Relaxed structures: I4/mmm In(101) on Pnma SrNbO3(010)

10 cells of In(101) on 3 of SrNbO3(010), with [1-3-1] along [001]; the film is strained by +2.5% and −0.9% in the plane and −1.1% along its normal. The learned potential PET-MAD placed the film on the substrate, for up to three pairs of terminations. DFT then relaxed up to 6 Å on each side of the interface, with the rest of the substrate held and the rest of the film rigid, and the same atoms of each slab alone.

The interface (In50Nb18O54Sr18), relaxed in r2SCAN+rVV10:
140
Lattice="0 5.6838 0 -17.0278 0 0 0 0 38.4" pbc="T T F"
O -16.966 0.276 7.602
O -11.29 0.276 7.602
O -5.614 0.276 7.602
O -14.105 2.554 7.603
O -8.429 2.554 7.603
O -2.753 2.554 7.603
Sr -14.331 0.089 7.761
Sr -8.655 0.089 7.761
Sr -2.979 0.089 7.761
Sr -11.504 2.749 7.763
Sr -5.828 2.749 7.763
Sr -0.152 2.749 7.763
O -15.76 4.12 9.436
O -10.084 4.12 9.436
O -4.408 4.12 9.436
O -12.924 4.405 9.441
O -7.248 4.405 9.441
O -1.572 4.405 9.441
Nb -14.206 2.851 9.587
Nb -8.53 2.851 9.587
Nb -2.854 2.851 9.587
Nb -11.368 5.675 9.587
Nb -5.692 5.675 9.587
Nb -0.016 5.675 9.587
O -15.478 1.28 9.778
O -9.802 1.28 9.778
O -4.126 1.28 9.778
O -12.637 1.563 9.787
O -6.961 1.563 9.787
O -1.285 1.563 9.787
O -14.222 3.05 11.606
O -8.546 3.05 11.606
O -2.87 3.05 11.606
O -11.378 5.47 11.606
O -5.702 5.47 11.606
O -0.026 5.47 11.606
Sr -14.11 0.006 11.66
Sr -8.434 0.006 11.66
Sr -2.758 0.006 11.66
Sr -16.946 2.835 11.663
Sr -11.27 2.835 11.663
Sr -5.595 2.835 11.663
O -15.494 1.303 13.448
O -12.655 1.523 13.447
O -9.814 1.309 13.479
O -4.138 1.304 13.473
O -6.976 1.531 13.472
O -1.303 1.533 13.471
Nb -14.18 2.841 13.624
Nb -8.501 2.849 13.644
Nb -2.83 2.847 13.644
Nb -17.015 5.674 13.644
Nb -11.345 5.674 13.643
Nb -5.665 5.671 13.625
O -15.718 4.141 13.734
O -10.044 4.147 13.731
O -4.369 4.138 13.708
O -12.881 4.37 13.727
O -7.208 4.378 13.706
O -1.528 4.38 13.732
O -11.356 0.148 15.611
O -5.666 0.099 15.588
O -17.005 0.159 15.613
O -14.177 2.645 15.588
O -8.49 2.719 15.615
O -2.838 2.707 15.614
Sr -14.191 0.006 15.781
Sr -8.526 0.014 15.792
Sr -2.826 0.017 15.796
Sr -11.34 2.846 15.79
Sr -5.676 2.844 15.789
Sr -0.016 2.846 15.788
O -15.586 4.25 17.392
O -12.786 4.246 17.393
O -9.949 4.29 17.429
O -7.093 4.265 17.422
O -4.244 4.265 17.417
O -1.392 4.288 17.422
Nb -17.019 0.03 17.648
Nb -11.357 0.028 17.647
Nb -5.673 0.02 17.589
O -15.612 1.429 17.573
O -12.762 1.421 17.571
O -7.077 1.405 17.558
O -4.275 1.409 17.561
O -1.434 1.446 17.591
O -9.914 1.452 17.581
Nb -14.189 2.84 17.577
Nb -8.512 2.857 17.649
Nb -2.834 2.857 17.652
In -10.703 1.815 20.264
In -7.31 1.817 20.319
In -3.973 1.819 20.337
In -0.569 1.831 20.277
In -15.831 4.691 20.321
In -12.489 4.676 20.331
In -9.073 4.657 20.272
In -2.201 4.663 20.255
In -14.159 1.88 20.494
In -5.643 4.679 20.47
In -9.112 1.192 23.036
In -2.274 1.194 23.034
In -10.798 4.036 23.011
In -7.431 4.038 23.047
In -3.948 4.042 23.045
In -0.6 4.031 23.011
In -14.207 4.068 23.048
In -15.939 1.2 23.067
In -12.463 1.205 23.058
In -5.685 1.218 23.061
In -13.858 0.248 25.768
In -10.453 0.248 25.768
In -7.047 0.248 25.768
In -3.642 0.248 25.768
In -0.236 0.248 25.768
In -15.561 3.09 25.768
In -12.156 3.09 25.768
In -8.75 3.09 25.768
In -5.345 3.09 25.768
In -1.939 3.09 25.768
In -13.882 2.151 28.362
In -10.476 2.151 28.362
In -7.07 2.151 28.362
In -3.665 2.151 28.362
In -0.259 2.151 28.362
In -15.584 4.993 28.362
In -12.179 4.993 28.362
In -8.773 4.993 28.362
In -5.368 4.993 28.362
In -1.962 4.993 28.362
In -15.605 1.231 31.05
In -12.2 1.231 31.05
In -8.794 1.231 31.05
In -5.389 1.231 31.05
In -1.983 1.231 31.05
In -13.903 4.073 31.05
In -10.497 4.073 31.05
In -7.092 4.073 31.05
In -3.686 4.073 31.05
In -0.281 4.073 31.05

The strained slab of I4/mmm In(101) alone (In50), relaxed in r2SCAN+rVV10:
50
Lattice="0 5.6838 0 -17.0278 0 0 0 0 24" pbc="T T F"
In -14.152 2.06 6.62
In -10.746 2.058 6.62
In -7.341 2.059 6.618
In -3.935 2.059 6.618
In -0.529 2.059 6.617
In -15.847 4.902 6.618
In -12.441 4.901 6.618
In -9.037 4.9 6.618
In -5.631 4.902 6.62
In -2.226 4.901 6.617
In -15.86 1.108 9.334
In -12.454 1.113 9.334
In -9.047 1.113 9.333
In -5.642 1.108 9.334
In -2.237 1.105 9.334
In -3.931 3.948 9.334
In -0.527 3.947 9.333
In -14.149 3.953 9.334
In -10.744 3.956 9.334
In -7.338 3.952 9.334
In -14.156 0.219 11.989
In -10.751 0.219 11.989
In -7.345 0.219 11.989
In -3.94 0.219 11.989
In -0.534 0.219 11.989
In -15.859 3.061 11.989
In -12.454 3.061 11.989
In -9.048 3.061 11.989
In -5.643 3.061 11.989
In -2.237 3.061 11.989
In -14.18 2.122 14.584
In -10.774 2.122 14.584
In -7.369 2.122 14.584
In -3.963 2.122 14.584
In -0.557 2.122 14.584
In -15.882 4.964 14.584
In -12.477 4.964 14.584
In -9.071 4.964 14.584
In -5.666 4.964 14.584
In -2.26 4.964 14.584
In -15.904 1.201 17.272
In -12.498 1.201 17.272
In -9.092 1.201 17.272
In -5.687 1.201 17.272
In -2.281 1.201 17.272
In -14.201 4.043 17.272
In -10.795 4.043 17.272
In -7.39 4.043 17.272
In -3.984 4.043 17.272
In -0.579 4.043 17.272
